Relaxed structures: Fm-3m Cs2ZrCl6(111) on P63/mmc MoTe2(0001)

1 cell of Cs2ZrCl6(111) on 4 of MoTe2(0001), with [01-1] along [11-20]; the film is strained by −2.8% and −2.8% in the plane and +1.8% along its normal. The learned potential PET-MAD placed the film on the substrate, for up to three pairs of terminations. DFT then relaxed up to 6 Å on each side of the interface, with the rest of the substrate held and the rest of the film rigid, and the same atoms of each slab alone.

The interface (24 Cl, 8 Cs, 16 Mo, 32 Te and 4 Zr atoms), relaxed in r2SCAN+rVV10:
84
Lattice="7.0916 0 0 -3.5458 6.1415 0 0 0 64" pbc="T T F"
Te 1.768 1.024 7.307
Te 5.314 1.024 7.307
Te -0.005 4.094 7.307
Te 3.541 4.094 7.307
Mo -0.007 2.048 9.097
Mo 3.539 2.048 9.097
Mo -1.78 5.119 9.097
Mo 1.766 5.119 9.097
Te 1.767 1.024 10.89
Te 5.313 1.024 10.89
Te -0.006 4.094 10.89
Te 3.54 4.094 10.89
Te 0 2.047 14.368
Te 3.546 2.047 14.368
Te -1.773 5.118 14.368
Te 1.773 5.118 14.368
Mo 1.773 1.024 16.164
Mo 5.319 1.024 16.164
Mo 0 4.094 16.164
Mo 3.546 4.094 16.164
Te 0 2.047 17.959
Te 3.546 2.047 17.959
Te -1.773 5.118 17.959
Te 1.773 5.118 17.959
Te 1.773 1.024 21.488
Te 5.319 1.024 21.488
Te 0 4.094 21.488
Te 3.546 4.094 21.488
Mo 0 2.047 23.283
Mo 3.546 2.047 23.283
Mo -1.773 5.118 23.283
Mo 1.773 5.118 23.283
Te 1.773 1.024 25.079
Te 5.319 1.024 25.079
Te 0 4.094 25.079
Te 3.546 4.094 25.079
Te 0.022 2.057 28.571
Te 3.568 2.055 28.573
Te -1.749 5.129 28.574
Te 1.794 5.129 28.573
Mo 1.791 1.037 30.368
Mo 5.346 1.037 30.368
Mo 0.023 4.099 30.368
Mo 3.569 4.105 30.36
Te 0.023 2.058 32.17
Te 3.569 2.057 32.154
Te -1.748 5.129 32.153
Te 1.796 5.129 32.154
Cl 1.85 1.036 35.575
Cl 5.355 1.037 35.567
Cl 0.057 4.143 35.571
Cs 3.604 4.12 35.609
Zr 3.606 0.025 36.971
Cl 3.611 2.021 38.445
Cl -1.664 5.167 38.448
Cl 1.795 5.169 38.441
Cs 0.066 2.073 38.58
Cs 3.627 0.03 41.512
Cl 0.093 0.08 41.604
Cl -1.658 3.068 41.606
Cl 1.806 3.085 41.607
Zr 0.079 2.078 43.05
Cl 1.816 1.089 44.497
Cl 5.447 1.066 44.496
Cl 0.067 4.076 44.496
Cs 3.626 4.125 44.59
Cs 0.081 2.077 47.575
Cl 3.639 2.127 47.667
Cl -1.74 5.132 47.669
Cl 1.888 5.115 47.669
Zr 3.625 4.125 49.113
Cl -1.73 3.136 50.559
Cl 1.902 3.113 50.559
Cl -3.478 6.123 50.559
Cs 3.626 0.03 50.653
Cs 3.625 4.128 53.608
Cl 1.897 1.028 53.761
Cl 5.351 1.025 53.763
Cl 0.082 4.175 53.765
Zr 3.622 0.031 55.228
Cl 3.621 2.049 56.635
Cl -1.67 5.162 56.634
Cl 1.821 5.167 56.644
Cs 0.08 2.082 56.678

The strained slab of Fm-3m Cs2ZrCl6(111) alone (24 Cl, 8 Cs and 4 Zr atoms), relaxed in r2SCAN+rVV10:
36
Lattice="7.0916 0 0 -3.5458 6.1415 0 0 0 34.56" pbc="T T F"
Cl 1.892 1.053 6.728
Cl 5.392 1.056 6.731
Cs 3.648 4.135 6.686
Cl 0.097 4.173 6.708
Zr 3.642 0.041 8.131
Cl 3.642 2.029 9.605
Cl -1.633 5.174 9.589
Cl 1.82 5.174 9.593
Cs 0.098 2.082 9.755
Cs 3.646 0.036 12.708
Cl 0.112 0.086 12.8
Cl -1.639 3.074 12.802
Cl 1.825 3.091 12.803
Zr 0.098 2.084 14.246
Cl 1.834 1.095 15.693
Cl 5.466 1.072 15.692
Cl 0.086 4.082 15.692
Cs 3.645 4.13 15.786
Cs 0.1 2.083 18.771
Cl 3.658 2.133 18.863
Cl -1.721 5.138 18.866
Cl 1.906 5.121 18.865
Zr 3.644 4.131 20.309
Cs 3.645 0.036 21.849
Cl -1.711 3.142 21.756
Cl 1.92 3.119 21.755
Cl -3.459 6.129 21.755
Cs 3.644 4.134 24.804
Cl 1.916 1.033 24.957
Cl 5.37 1.03 24.959
Cl 0.101 4.181 24.961
Zr 3.641 0.037 26.424
Cl 3.64 2.055 27.831
Cl -1.651 5.167 27.831
Cl 1.84 5.173 27.84
Cs 0.099 2.088 27.874
